Relaxed surfaces of Te17Bi12 (C2/m)

Miller indices refer to the conventional cell with roughly a = 39.9 Å, b = 4.4 Å, c = 14.5 Å, beta = 97.2°. A slab's termination, or an adsorbate's site, needn't be the most stable one. Unless it was free, the lattice is the bulk crystal's, which may come from another functional.

A (001) slab (12 Bi and 17 Te atoms), relaxed in r2SCAN+rVV10 with the first 15 atoms held:
29
Lattice="4.3669 0 0 2.1835 19.8918 0 0 0 27.1675" pbc="T T F"
Te 2.183 5.867 10.823
Te 4.367 9.77 11.053
Te 4.367 1.769 11.188
Te 2.183 13.66 11.324
Te 4.367 17.562 11.554
Bi 4.367 7.059 12.932
Bi 2.183 3.293 13.047
Bi 2.183 10.845 13.074
Bi 2.183 19.32 13.313
Bi 4.367 15.042 13.399
Te 4.367 4.598 14.716
Te 2.183 8.275 14.689
Te 2.183 0.875 14.835
Te 4.367 12.085 14.857
Te 2.183 16.182 15.147
Te 4.367 7.065 7.272
Te 2.183 11.254 7.432
Te 2.183 2.703 7.533
Te 4.367 15.119 7.67
Te 2.183 18.805 7.657
Bi 2.183 8.349 8.824
Bi 4.367 4.179 9.098
Bi 4.367 12.435 9.142
Bi 2.183 0.255 9.268
Bi 2.183 16.273 9.443
Bi 2.183 13.533 16.692
Te 2.183 10.75 18.329
Te 4.367 14.554 18.578
Bi 4.367 11.924 19.845

A (201) slab (12 Bi and 17 Te atoms), relaxed in r2SCAN+rVV10:
29
Lattice="4.3669 0 0 2.1835 26.0332 0 0 0 27.1257" pbc="T T F"
Te 2.183 4.629 7.579
Bi 4.367 6.519 8.234
Te 2.183 8.957 9.202
Te 4.367 1.306 9.848
Bi 4.367 10.874 10.307
Bi 2.183 3.271 10.487
Te 2.183 13.124 10.544
Te 4.367 5.636 11.263
Bi 4.367 14.962 11.885
Te 4.367 24.16 12.038
Bi 2.183 7.813 12.209
Te 2.183 17.105 12.618
Bi 4.367 0.12 12.755
Te 4.367 9.824 13.05
Te 2.183 2.414 13.563
Te 2.183 21.037 14.075
Bi 4.367 4.708 14.371
Te 4.367 13.756 14.508
Bi 4.367 23.048 14.916
Te 2.183 6.701 15.088
Bi 2.183 15.899 15.241
Te 2.183 25.225 15.862
Bi 2.183 1.558 16.639
Te 4.367 17.737 16.582
Bi 2.183 19.988 16.819
Te 4.367 3.522 17.278
Te 4.367 21.905 17.924
Bi 2.183 24.342 18.892
Te 2.183 0.199 19.547

A (201) slab (24 Bi and 34 Te atoms), relaxed in r2SCAN+rVV10:
58
Lattice="4.3669 0 0 2.1835 26.0332 0 0 0 38.16" pbc="T T F"
Te 2.183 4.479 8.011
Bi 4.367 6.451 8.427
Te 2.183 8.854 9.413
Te 4.367 1.4 10.306
Bi 4.367 10.87 10.376
Te 2.183 13.078 10.516
Bi 2.183 3.431 10.947
Te 4.367 5.725 11.585
Bi 4.367 15.063 11.742
Bi 2.183 7.934 12.449
Te 4.367 24.386 12.36
Te 2.183 17.098 12.465
Bi 4.367 0.347 13.119
Te 4.367 9.962 13.191
Te 2.183 2.559 14.084
Te 2.183 21.235 14.289
Te 4.367 13.758 14.377
Bi 4.367 4.951 14.715
Bi 4.367 23.222 15.147
Bi 2.183 15.733 15.163
Te 2.183 6.932 15.408
Te 4.367 17.874 16.203
Te 2.183 25.323 16.292
Bi 2.183 19.967 17.004
Bi 2.183 1.767 17.079
Te 4.367 3.708 17.683
Te 2.184 14.294 18.068
Te 4.367 21.883 18.163
Bi 4.367 16.179 18.957
Bi 2.183 24.165 19.203
Te 2.184 18.461 19.997
Te 2.183 0.016 20.092
Te 4.367 10.602 20.477
Bi 2.184 12.544 21.081
Bi 4.367 20.376 21.156
Te 4.367 15.021 21.868
Te 2.184 22.47 21.957
Te 2.184 7.379 22.752
Bi 2.184 17.121 23.013
Bi 4.367 24.611 22.997
Bi 4.367 9.36 23.445
Te 4.367 0.552 23.783
Te 4.367 19.108 23.871
Te 2.184 11.752 24.076
Te 4.367 4.348 24.969
Bi 4.367 13.964 25.041
Bi 2.184 6.376 25.711
Te 4.367 23.245 25.695
Te 2.184 15.958 25.8
Bi 2.184 25.281 26.418
Te 4.367 8.586 26.575
Bi 2.184 10.88 27.213
Te 2.184 1.233 27.644
Bi 4.367 3.44 27.784
Te 4.367 12.911 27.854
Te 2.184 5.457 28.747
Bi 4.367 7.859 29.733
Te 2.184 9.831 30.149

A (51-3) slab (48 Bi and 68 Te atoms), relaxed in r2SCAN+rVV10:
116
Lattice="19.5782 0 0 -9.1026 20.785 0 0 0 24.4145" pbc="T T F"
Bi 12.963 9.245 7.398
Te -7.405 17.117 7.43
Te 0.092 0.395 7.475
Te -1.659 4.394 7.483
Te 12.228 6.435 7.512
Bi -0.469 7.321 7.452
Te -3.55 8.436 7.538
Te 9.984 10.126 7.47
Bi -2.769 11.449 7.478
Te 13.976 12.537 7.538
Te -1.609 14.484 7.511
Te 2.395 6.281 7.571
Te 6.204 8.222 7.613
Te 0.348 10.34 7.566
Te -3.288 18.516 7.601
Te 4.251 2.196 7.667
Bi 3.57 9.664 7.716
Te 4.404 12.447 7.737
Bi -4.436 15.644 7.727
Bi 1.258 3.32 7.798
Bi 9.461 7.215 7.842
Bi 1.734 13.613 7.827
Bi -6.138 19.853 7.776
Te 2.69 16.364 7.916
Bi 0.047 17.578 7.949
Bi 7.496 0.832 8.04
Bi 5.717 4.926 8.011
Te 1.004 20.347 8.047
Te 8.356 3.666 8.271
Bi 19.289 0.22 10.348
Bi 11.696 16.8 10.257
Bi 17.597 4.281 10.393
Bi 9.868 10.487 10.437
Te 16.567 1.44 10.531
Te -0.635 7.353 10.534
Bi 15.918 8.238 10.536
Te 13.027 9.362 10.45
Te 7.038 11.276 10.527
Te -2.661 11.396 10.492
Te 10.928 13.434 10.524
Te 9.124 18.212 10.495
Te 14.838 5.412 10.609
Bi 0.314 10.448 10.601
Bi 13.721 12.357 10.574
Bi -1.477 14.459 10.635
Te -4.638 15.449 10.638
Bi 4.19 1.743 10.734
Te 1.226 3.291 10.721
Bi 2.512 6.267 10.688
Bi 6.435 8.322 10.673
Te 3.266 9.341 10.655
Te 1.355 13.348 10.741
Bi -3.168 18.455 10.745
Te -6.319 19.633 10.675
Te 9.276 7.352 10.762
Te 6.971 0.514 10.928
Te 5.269 5.089 10.886
Te -0.381 17.305 10.869
Te 13.779 2.466 13.545
Te 8.129 14.682 13.528
Te 6.427 19.257 13.487
Te 0.139 0.138 13.74
Bi 16.566 1.316 13.669
Te 12.042 6.423 13.673
Bi 6.963 11.449 13.741
Te 4.121 12.419 13.653
Bi 10.886 13.504 13.727
Te 12.172 16.48 13.694
Bi 9.208 18.028 13.68
Te -1.543 4.322 13.777
Bi 14.874 5.312 13.779
Bi -0.323 7.414 13.841
Bi 13.084 9.323 13.813
Te 10.132 10.43 13.76
Te -1.44 14.359 13.806
Te 4.273 1.559 13.919
Te 2.47 6.337 13.891
Te -3.52 8.375 13.922
Te 6.359 8.495 13.888
Bi -2.521 11.533 13.879
Te 14.032 12.418 13.88
Te -3.169 18.331 13.883
Bi 3.53 9.284 13.977
Te 0.37 10.409 13.964
Bi -4.199 15.49 14.021
Bi -5.891 19.551 14.067
Bi 1.702 2.971 14.157
Te 5.041 16.105 16.143
Bi 7.681 14.845 16.403
Bi 5.901 18.939 16.374
Te 3.291 20.209 16.367
Bi 13.35 2.193 16.466
Te 10.708 3.407 16.499
Bi 11.664 6.158 16.588
Bi 3.937 12.556 16.573
Bi 12.14 16.451 16.616
Bi 10.433 20.703 16.639
Bi -1.744 4.127 16.687
Te 8.994 7.324 16.678
Bi 9.828 10.107 16.698
Te 9.147 17.575 16.747
Te 16.685 1.255 16.813
Te 13.05 9.431 16.848
Te 7.194 11.549 16.801
Te 11.003 13.49 16.844
Te 15.006 5.287 16.903
Te -0.578 7.234 16.876
Bi -3.411 8.322 16.937
Te 3.414 9.645 16.945
Te -2.63 11.335 16.876
Te 1.17 13.336 16.903
Te -4.522 15.377 16.931
Te -6.273 19.376 16.939
Te 1.225 2.654 16.985
Bi 0.435 10.526 17.017
Bi 13.866 12.45 16.963

A (100) slab (12 Bi and 17 Te atoms), relaxed in r2SCAN+rVV10 with the first 15 atoms held:
29
Lattice="4.3669 0 0 0 14.549 0 0 0 34.3166" pbc="T T F"
Bi 0 0.556 12.275
Bi 2.183 7.468 12.305
Te 0 5.598 13.114
Te 2.183 12.969 13.097
Bi 0 10.741 14.216
Te 0 1.847 15.023
Te 2.183 8.868 15.135
Bi 2.183 14.505 16.016
Te 0 12.266 16.942
Bi 2.183 10.306 18.473
Te 2.183 1.426 18.675
Te 0 8.62 19.724
Bi 0 14.16 19.768
Te 2.183 12.131 21.055
Bi 0 10.101 22.342
Te 0 3.159 7.403
Bi 2.183 1.398 8.537
Te 2.183 6.632 9.227
Te 0 13.661 9.291
Bi 0 4.79 10.045
Bi 2.183 11.599 10.168
Te 0 9.681 11.177
Te 2.183 2.582 11.277
Te 0 1.051 22.326
Te 2.183 8.204 23.285
Bi 2.183 13.793 23.629
Te 0 11.904 24.883
Bi 2.183 9.402 26.003
Te 0 7.736 27.002

A (51-2) slab (36 Bi and 51 Te atoms), relaxed in r2SCAN+rVV10:
87
Lattice="16.9692 0 0 -7.6926 21.3471 0 0 0 25.0312" pbc="T T F"
Te 4.902 11.821 7.363
Bi 4.022 9.186 8.09
Te 1.181 9.737 8.208
Te -0.593 14.558 8.297
Te -1.994 18.565 8.413
Te 4.294 1.294 8.517
Bi -1.768 11.961 8.607
Te 2.892 5.508 8.757
Te -4.559 12.689 8.847
Bi -3.147 15.923 8.768
Bi -4.517 19.967 8.848
Bi 1.808 2.776 8.95
Bi 0.299 6.844 9.003
Te -2.908 8.428 9.047
Te 10.569 16.92 9.04
Te 9.17 21.131 8.995
Te -1.381 4.14 9.125
Bi 9.303 14.099 9.425
Bi 7.858 18.548 9.426
Bi 14.032 1.279 9.463
Bi 12.714 5.555 9.505
Bi 11.277 9.625 9.483
Te 6.592 15.208 9.841
Te 5.122 19.927 9.821
Te 11.417 2.781 9.912
Te 10.033 6.914 9.905
Te 8.396 11.07 9.983
Bi 5.434 12.309 10.184
Te 2.57 13.327 10.69
Te 4.557 9.359 10.97
Bi 1.802 10.478 11.339
Te -1.297 11.643 11.56
Te -2.884 15.864 11.72
Te -4.323 19.922 11.802
Te 1.952 2.721 11.889
Te 0.492 7.338 11.909
Bi -2.208 8.683 12.037
Bi -4.057 13.083 12.085
Bi -5.619 17.179 12.051
Bi -6.991 21.322 12.134
Bi -0.676 4.216 12.154
Te 14.722 1.423 12.516
Te 13.387 5.75 12.542
Te 11.755 9.982 12.548
Te 9.995 14.212 12.483
Te 8.364 18.444 12.489
Bi 11.772 2.872 12.897
Bi 8.838 11.111 12.947
Bi 5.457 19.978 12.877
Bi 10.4 7.015 12.98
Bi 6.989 15.511 12.994
Te 10.522 0.126 13.143
Te 4.289 16.856 13.122
Te 9.104 4.272 13.23
Te 7.665 8.329 13.311
Te 6.079 12.551 13.471
Bi 2.979 13.716 13.692
Te 0.225 14.835 14.061
Te 2.211 10.867 14.341
Bi -0.653 11.884 14.847
Te -3.615 13.124 15.048
Te 1.057 0.066 15.119
Te -5.252 17.28 15.126
Te -0.341 4.266 15.21
Te -1.811 8.986 15.19
Bi 10.473 14.569 15.548
Bi 9.036 18.639 15.526
Bi 15.411 1.568 15.568
Bi 13.892 5.646 15.605
Bi 12.447 10.095 15.607
Te 6.162 20.054 15.907
Te 12.581 3.063 16.036
Te 11.182 7.274 15.991
Te 7.689 15.766 15.985
Bi 4.483 17.35 16.028
Bi 10.666 0.071 16.081
Bi 9.298 4.227 16.183
Te 9.341 11.505 16.184
Bi 7.929 8.27 16.263
Te 1.889 18.686 16.274
Bi 6.549 12.233 16.424
Te 8.18 1.553 16.514
Te 6.776 5.629 16.619
Te 5.375 9.636 16.734
Te 3.601 14.456 16.823
Bi 0.76 15.008 16.941
Te -0.121 12.373 17.668

A (51-2) slab (36 Bi and 51 Te atoms), relaxed in r2SCAN+rVV10:
87
Lattice="16.9692 0 0 -7.6926 21.3471 0 0 0 25.0312" pbc="T T F"
Te 4.943 11.766 7.367
Bi 4.065 9.142 8.136
Te 1.218 9.706 8.227
Te -0.59 14.522 8.32
Te -1.99 18.557 8.409
Te 4.288 1.289 8.496
Bi -1.777 11.926 8.595
Te 2.875 5.495 8.68
Bi -3.143 15.911 8.744
Te 12.404 12.661 8.757
Bi -4.512 19.96 8.843
Bi 1.799 2.765 8.929
Bi 0.286 6.827 8.977
Te -2.923 8.41 9.035
Te 10.578 16.915 9.045
Te 9.164 21.122 9.002
Te -1.397 4.12 9.123
Bi 11.235 9.616 9.428
Bi 7.861 18.529 9.426
Bi 14.011 1.249 9.473
Bi 12.679 5.534 9.501
Bi 9.346 14.095 9.473
Te 5.114 19.89 9.827
Te 11.398 2.755 9.911
Te 10.004 6.901 9.902
Te 6.616 15.196 9.852
Te 8.419 11.063 10.043
Bi 5.458 12.306 10.184
Te 2.581 13.308 10.677
Te 4.571 9.359 11.014
Bi 1.813 10.485 11.333
Te -1.3 11.619 11.555
Te -2.875 15.843 11.693
Te -4.311 19.939 11.798
Te 1.947 2.75 11.867
Te 0.485 7.282 11.889
Bi -2.231 8.669 12.008
Bi -4.069 13.071 12.038
Bi -0.713 4.234 12.142
Bi -5.584 17.186 12.059
Bi -6.98 21.339 12.13
Te 14.722 1.423 12.516
Te 13.362 5.74 12.533
Te 11.752 9.967 12.501
Te 9.999 14.227 12.53
Te 8.388 18.454 12.498
Bi 11.761 2.855 12.901
Bi 5.494 19.96 12.889
Bi 10.365 7.008 12.972
Bi 8.851 11.123 12.994
Bi 7.012 15.525 13.023
Te 4.297 16.912 13.142
Te 10.527 0.097 13.164
Te 9.092 4.255 13.233
Te 7.656 8.351 13.338
Te 6.081 12.575 13.476
Bi 2.968 13.709 13.699
Te 0.21 14.835 14.017
Te 2.2 10.886 14.354
Bi -0.676 11.888 14.847
Te -3.637 13.131 14.988
Te 1.076 0.092 15.12
Te -5.222 17.293 15.129
Te -0.333 4.304 15.204
Te -1.835 8.998 15.179
Bi 9.072 18.66 15.53
Bi 15.432 1.598 15.558
Bi 13.889 5.665 15.606
Bi 12.404 10.099 15.559
Bi 10.516 14.578 15.603
Te 6.178 20.074 15.908
Te 12.586 3.072 16.029
Te 11.172 7.279 15.986
Te 7.704 15.784 15.997
Bi 10.675 0.082 16.102
Bi 4.496 17.367 16.054
Bi 9.294 4.234 16.188
Bi 7.925 8.283 16.287
Te 9.347 11.533 16.274
Bi 6.558 12.268 16.436
Te 1.906 18.699 16.351
Te 8.186 1.558 16.535
Te 6.771 5.637 16.622
Te 5.371 9.672 16.711
Te 3.563 14.488 16.804
Bi 0.717 15.052 16.895
Te -0.162 12.428 17.664

A (71-2) slab (48 Bi and 68 Te atoms), relaxed in r2SCAN+rVV10:
116
Lattice="16.9692 0 0 7.0289 23.0323 0 0 0 27.9008" pbc="T T F"
Bi 9.27 13.424 7.457
Te 6.834 14.924 7.679
Te 14.075 8.114 7.998
Te 8.352 10.758 8.208
Bi 11.357 9.235 8.315
Te 4.405 1.07 8.493
Bi 2.059 2.711 8.556
Te 15.543 4.015 8.586
Bi 5.391 11.938 8.643
Te 12.763 20.039 8.861
Te 0.202 0.164 9.027
Bi 12.909 5.428 8.965
Te 9.899 6.802 8.963
Te 19.593 13.197 8.977
Bi 10.267 21.518 9.112
Te 14.127 15.933 9.279
Bi 14.212 1.421 9.475
Te 11.368 2.671 9.517
Te 4.53 9.291 9.556
Bi 11.609 17.475 9.602
Te 8.378 18.552 9.767
Te 15.758 11.673 10.006
Bi 13.076 13.35 10.024
Bi 22.807 20.483 10.009
Te 19.868 21.556 10.046
Bi 18.936 10.481 10.113
Te 10.069 14.342 10.349
Bi 7.145 15.818 10.519
Te 17.457 7.471 10.711
Te 21.305 16.984 10.796
Bi 14.868 8.899 10.905
Te 11.72 10.192 11.086
Bi 8.818 11.39 11.226
Te 1.974 3.16 11.429
Te 6.067 12.83 11.431
Bi 16.326 4.823 11.506
Te 13.283 6.035 11.799
Bi 20.09 14.211 11.757
Bi 10.139 7.327 11.893
Te 17.314 15.302 11.946
Bi 0.686 0.452 12.031
Te 10.368 21.99 12.026
Te 7.557 8.792 12.155
Te 14.633 1.806 12.339
Bi 11.55 3.16 12.383
Te 11.871 17.94 12.503
Bi 9.15 19.267 12.7
Te 8.986 4.695 12.766
Te 19.245 11.392 12.907
Bi 16.491 12.586 12.93
Te 23.055 20.545 12.925
Bi 20.03 22.052 12.877
Te 13.402 13.843 12.978
Te 10.413 0.522 13.291
Bi 10.668 15.255 13.317
Te 7.789 16.494 13.738
Bi 21.699 17.816 13.652
Te 19.023 19.187 13.906
Te 15.201 9.629 13.995
Bi 12.525 11 14.249
Te 9.466 12.322 14.163
Te 16.782 5.262 14.61
Bi 6.587 13.561 14.584
Te 20.822 14.973 14.923
Bi 14.195 6.764 15.024
Te 11.17 8.271 14.976
Bi 17.734 16.23 14.971
Te 14.98 17.424 14.993
Te 1.24 1.089 15.135
Bi 8.105 9.548 15.201
Te 5.384 10.876 15.398
Bi 15.645 2.624 15.518
Te 12.562 3.978 15.561
Te 9.698 20.024 15.746
Bi 9.541 5.332 15.87
Te 6.887 6.826 15.875
Te 16.91 13.514 15.954
Bi 7.116 21.489 16.008
Bi 14.134 14.605 16.144
Te 20.942 22.781 16.102
Bi 10.87 0.961 16.395
Te 8.252 2.623 16.472
Te 11.189 15.986 16.469
Bi 8.437 17.426 16.675
Te 22.504 18.624 16.815
Bi 19.357 19.917 16.996
Te 12.92 11.832 17.105
Te 16.767 21.345 17.19
Bi 10.111 12.998 17.382
Te 7.186 14.474 17.552
Bi 15.289 18.335 17.787
Te 14.356 7.26 17.854
Bi 11.417 8.332 17.892
Bi 21.148 15.466 17.877
Te 18.467 17.143 17.895
Te 8.877 10.264 18.134
Bi 5.647 11.341 18.299
Te 12.725 19.525 18.345
Te 15.828 3.113 18.384
Bi 12.983 4.362 18.425
Te 20.097 12.883 18.621
Bi 6.988 7.298 18.789
Bi 14.287 0.356 18.936
Te 10.024 5.619 18.874
Te 14.631 15.619 18.923
Te 7.357 22.014 18.938
Te 4.493 8.777 19.04
Te 11.652 1.769 19.315
Bi 8.167 3.073 19.345
Bi 11.864 16.878 19.258
Te 5.821 4.714 19.407
Bi 22.867 19.581 19.586
Te 8.903 18.058 19.693
Te 20.15 20.702 19.903
Te 10.421 13.892 20.221
Bi 7.985 15.392 20.444

A (71-1) slab (48 Bi and 68 Te atoms), relaxed in r2SCAN+rVV10:
116
Lattice="15.1902 0 0 -6.7104 24.1716 0 0 0 28.8659" pbc="T T F"
Te 5.514 10.305 7.411
Te -1.185 22.181 7.722
Bi 10.235 11.847 7.914
Te -0.67 5.911 8.098
Bi -3.256 24.115 8.139
Te -0.29 18.038 8.179
Te 8.099 13.634 8.534
Te 0.273 1.711 8.742
Te 0.663 13.871 8.664
Bi 12.174 7.5 8.839
Bi 4.689 7.947 8.847
Bi -2.508 19.82 8.771
Te -5.289 21.854 9.174
Te 1.969 9.14 9.326
Te 9.316 9.502 9.26
Bi -1.56 15.705 9.348
Bi 13.188 3.511 9.516
Bi 6.678 11.231 9.931
Bi -0.417 11.511 9.878
Te 10.487 5.403 9.962
Te -4.56 17.184 9.962
Bi 7.304 23.556 10.073
Te 3.102 4.921 10.291
Te -3.291 12.814 10.516
Te 11.432 1.057 10.565
Bi 8.435 19.41 10.595
Te 4.189 12.835 10.677
Bi 0.811 6.714 10.756
Te 4.049 0.537 10.917
Te 5.717 20.904 11.118
Bi 9.286 14.649 11.258
Bi 1.752 2.554 11.389
Te -2.022 8.591 11.355
Te 5.708 8.641 11.454
Te -1.758 20.421 11.569
Te 6.765 16.282 11.921
Bi 10.525 10.263 12.006
Bi -4.145 22.253 11.993
Bi 3.189 10.277 12.075
Te -0.703 16.254 12.12
Te -0.971 4.233 12.159
Te 0.479 11.996 12.623
Bi 11.403 6.028 12.722
Bi -3.152 17.94 12.65
Te 8.132 12.079 12.778
Te 8.329 24.013 12.773
Bi 12.271 1.689 13.279
Bi 5.288 13.705 13.295
Bi -2.088 13.765 13.297
Te 9.175 7.882 13.396
Te 9.254 19.655 13.392
Te 1.862 7.677 13.583
Bi 6.516 21.573 13.796
Te 10.095 3.648 14.013
Te 2.923 15.389 14.066
Te 10.537 15.394 14.106
Te 2.928 3.1 14.267
Bi -0.5 9.426 14.314
Bi 7.725 17.158 14.552
Te 4.296 23.485 14.599
Te 4.301 11.196 14.8
Te 11.878 11.19 14.76
Te -2.871 22.937 14.853
Bi 0.708 5.012 15.07
Te 5.363 18.908 15.283
Te 13.161 6.93 15.474
Te -1.951 18.703 15.47
Bi 1.663 0.723 15.587
Bi 9.312 12.82 15.569
Bi 1.937 12.88 15.571
Te 14.085 2.571 16.093
Te -0.908 14.505 16.088
Bi -4.179 20.557 16.144
Bi 10.377 8.644 16.215
Te 6.745 14.588 16.242
Te 7.927 10.331 16.746
Te 8.196 22.351 16.707
Bi 4.035 16.307 16.791
Bi 11.369 4.331 16.873
Te 0.459 10.302 16.945
Bi -3.301 16.321 16.86
Te 8.983 6.164 17.297
Te 1.517 17.943 17.412
Te 9.246 17.994 17.511
Bi 5.472 24.031 17.477
Bi -2.061 11.935 17.608
Te 1.508 5.681 17.748
Te 9.886 1.876 17.949
Bi 6.413 19.87 18.11
Te 3.036 13.749 18.189
Te 2.503 1.355 18.301
Bi -1.211 7.175 18.271
Te 10.516 13.771 18.35
Te 4.122 21.663 18.575
Bi -0.08 3.028 18.793
Te 11.784 9.401 18.904
Bi 0.547 15.354 18.935
Te -3.263 21.182 18.904
Bi 7.642 15.074 18.988
Bi -5.964 23.073 19.35
Bi 8.784 10.879 19.518
Te 5.255 17.445 19.54
Te -2.091 17.083 19.606
Te 12.514 4.73 19.692
Bi 2.535 18.637 20.019
Bi -4.95 19.085 20.027
Te 13.661 0.701 20.124
Bi 9.732 6.764 20.095
Te 6.562 12.714 20.202
Te -0.875 12.951 20.332
Bi 10.481 2.47 20.727
Te 7.514 8.546 20.687
Te 7.895 20.674 20.768
Bi -3.011 14.738 20.952
Te 8.409 4.403 21.144
Te 1.711 16.279 21.455

A (510) slab (36 Bi and 51 Te atoms), relaxed in r2SCAN+rVV10:
87
Lattice="14.549 0 0 -2.4184 22.5616 0 0 0 27.9113" pbc="T T F"
Te 9.574 4.946 7.407
Te 8.117 18.325 7.427
Te 10.062 0.176 7.465
Te 8.928 9.476 7.525
Te 8.549 13.933 7.456
Te 6.273 2.274 8.297
Bi 11.403 2.442 8.617
Bi 10.191 11.835 8.699
Bi 9.8 16.276 8.686
Bi 9.391 20.64 8.663
Bi 10.67 7.486 8.776
Bi 7.66 4.388 9.583
Te 13.61 0.844 10.005
Te 13.098 5.27 10.171
Te 12.591 9.769 10.173
Te 12.302 14.3 10.154
Te 11.826 18.778 10.211
Bi 4.666 1.882 10.741
Te 9.677 2.589 11.095
Te 7.785 20.566 11.137
Te 9.072 7.16 11.235
Te 8.629 11.71 11.197
Te 8.207 16.155 11.176
Bi 0.534 3.399 11.549
Bi -0.854 16.483 11.532
Bi 0.053 7.71 11.646
Bi -1.291 21.16 11.606
Bi -0.319 12.173 11.658
Te 4.001 22.38 11.914
Te 5.682 4.102 12.296
Bi 11.68 0.345 12.362
Bi 11.026 5.073 12.427
Bi 10.04 14.082 12.445
Bi 9.655 18.521 12.433
Bi 10.528 9.644 12.454
Te 1.883 5.688 12.983
Te 1.446 10.091 13.024
Te 1.029 14.541 12.96
Te 0.632 19.336 12.981
Te 2.319 1.19 13.084
Bi 7.563 2.193 13.706
Te 13.038 2.982 13.936
Te 12.52 7.503 13.951
Te 12.131 11.996 13.956
Te 11.741 16.488 13.96
Te 11.223 21.01 13.975
Bi 2.149 21.799 14.205
Te 9.811 0.24 14.827
Te 9.08 4.656 14.93
Te 8.266 13.901 14.888
Te 7.829 18.304 14.929
Te 8.683 9.451 14.952
Bi 0.45 1.085 15.549
Bi 0.057 5.47 15.479
Bi -0.328 9.91 15.467
Bi -0.816 14.348 15.458
Bi -1.314 18.919 15.484
Te 4.03 19.89 15.616
Te 5.711 1.612 15.997
Bi 11.003 2.832 16.305
Bi 10.031 11.819 16.254
Bi 9.659 16.282 16.265
Bi 10.566 7.509 16.379
Bi 9.179 20.593 16.362
Te 1.505 7.836 16.735
Te 1.083 12.282 16.714
Te 0.64 16.831 16.676
Te 1.927 3.426 16.774
Te 0.035 21.403 16.816
Bi 5.046 22.11 17.17
Te 12.435 5.214 17.7
Te 11.67 14.223 17.738
Te 11.163 18.722 17.74
Te 11.959 9.691 17.757
Te 13.069 0.586 17.907
Bi 2.052 19.604 18.328
Bi -0.958 16.506 19.135
Bi 0.321 3.352 19.248
Bi -0.087 7.716 19.225
Bi -0.479 12.157 19.212
Bi -1.691 21.55 19.294
Te 3.439 21.718 19.614
Te 2.069 1.254 20.446
Te 0.784 14.516 20.387
Te 1.596 5.667 20.484
Te 1.163 10.059 20.455
Te 0.138 19.046 20.504

A (510) slab (60 Bi and 85 Te atoms), relaxed in r2SCAN+rVV10:
145
Lattice="14.549 0 0 -2.4184 22.5616 0 0 0 35.5546" pbc="T T F"
Te 10.107 0.48 7.509
Te 9.574 5.099 7.509
Te 8.641 14.142 7.526
Te 8.181 18.579 7.518
Te 9.056 9.657 7.596
Te 5.434 3.65 8.115
Bi 11.295 2.853 8.668
Bi 10.283 12.045 8.735
Bi 9.89 16.526 8.719
Bi 9.446 20.954 8.693
Bi 10.795 7.628 8.829
Bi 7.428 4.885 9.729
Te 13.778 1.017 10.119
Te 13.268 5.478 10.169
Te 12.753 9.956 10.183
Te 12.386 14.494 10.175
Te 11.935 18.995 10.155
Bi 4.107 2.613 10.52
Te 9.614 2.875 11.111
Te 8.355 16.361 11.247
Te 7.906 20.839 11.2
Te 9.243 7.413 11.325
Te 8.789 11.921 11.289
Bi 0.998 3.56 11.443
Bi -1.091 21.509 11.412
Bi -0.901 16.769 11.59
Bi -0.003 7.865 11.712
Bi -0.297 12.382 11.802
Te 4.012 22.509 12.046
Bi 11.781 0.733 12.287
Te 5.574 4.372 12.29
Bi 9.8 18.786 12.424
Bi 11.154 5.236 12.459
Bi 10.69 9.856 12.522
Bi 10.199 14.303 12.508
Te 0.735 19.56 12.933
Te 1.626 10.296 13.047
Te 1.199 14.773 12.98
Te 2.426 1.356 13.094
Te 2.073 5.859 13.086
Bi 7.325 2.255 13.555
Te 11.363 21.27 13.872
Te 13.133 3.201 13.998
Te 12.708 7.696 13.991
Te 12.356 12.232 14.035
Te 11.934 16.724 13.97
Bi 2.234 21.931 14.328
Te 9.748 0.435 14.927
Te 9.176 5.03 14.934
Te 8.287 14.057 14.934
Te 7.866 18.504 14.906
Te 8.723 9.602 14.966
Bi 0.23 5.573 15.413
Bi -0.51 14.674 15.435
Bi -1.072 19.288 15.375
Bi 0.525 1.208 15.453
Bi -0.071 10.114 15.459
Te 5.576 1.901 15.931
Te 4.109 20.099 15.888
Bi 9.274 20.87 16.182
Bi 10.952 2.926 16.319
Bi 10.353 7.45 16.438
Bi 9.944 11.946 16.44
Bi 9.531 16.426 16.363
Te 2.002 3.539 16.849
Te 1.644 7.97 16.818
Te 1.242 12.517 16.833
Te 0.712 17.16 16.787
Te 0.016 21.715 16.852
Bi 7.505 0.017 17.252
Te 11.767 14.389 17.741
Te 11.252 18.918 17.708
Te 13.009 0.847 17.847
Te 12.494 5.377 17.813
Te 12.131 9.883 17.777
Bi 2.208 19.748 18.302
Te 8.47 7.249 18.722
Te 8.069 11.796 18.737
Te 7.71 16.226 18.706
Te 7.278 20.612 18.702
Te 9 2.605 18.768
Bi -0.232 7.82 19.115
Bi -0.64 12.316 19.117
Bi 0.181 3.34 19.192
Bi -1.24 16.839 19.235
Bi -1.98 21.457 19.372
Te 4.136 17.864 19.623
Te 3.184 22.229 19.667
Bi 10.222 5.091 20.119
Bi 9.784 9.652 20.096
Bi 9.483 14.193 20.142
Bi 9.187 18.558 20.101
Bi 10.784 0.478 20.18
Te 1.846 1.262 20.648
Te 1.425 5.709 20.62
Te 0.989 10.163 20.589
Te 0.536 14.736 20.62
Te -0.036 19.33 20.627
Bi 5.06 20.396 21.226
Te 11.905 7.534 21.519
Te 12.327 3.042 21.584
Te 11.553 12.07 21.564
Te 11.128 16.564 21.557
Te 10.48 21.057 21.683
Bi 2.387 17.51 21.999
Te 8.086 9.469 22.508
Te 7.639 13.906 22.468
Te 7.287 18.41 22.461
Te 8.977 0.206 22.622
Te 8.513 4.993 22.575
Bi -0.487 5.463 23.047
Bi -0.978 9.91 23.032
Bi -0.088 0.98 23.13
Bi -1.442 14.53 23.095
Te 4.138 15.393 23.265
Bi 12.48 19.032 23.268
Te 3.281 19.818 23.508
Bi 10.009 7.383 23.753
Bi 9.715 11.901 23.842
Bi 10.613 2.997 23.965
Bi 8.714 16.206 24.112
Bi 8.385 20.819 24.143
Te 0.469 12.353 24.23
Te 1.357 3.404 24.308
Te 0.923 7.845 24.266
Te 0.098 16.891 24.443
Te -0.612 21.488 24.355
Bi 5.606 17.153 25.035
Te 12.326 0.77 25.399
Te 11.875 5.272 25.379
Te 11.508 9.81 25.371
Te 10.993 14.287 25.386
Te 10.483 18.749 25.436
Bi 2.284 14.88 25.825
Bi -1.083 12.137 26.726
Bi -0.178 3.239 26.835
Bi -0.571 7.72 26.82
Bi -1.583 16.913 26.887
Bi -2.152 21.373 26.861
Te 4.278 16.115 27.44
Te 1.531 1.187 28.036
Te 1.071 5.624 28.029
Te 0.656 10.109 27.959
Te 0.138 14.666 28.046
Te -0.395 19.286 28.046
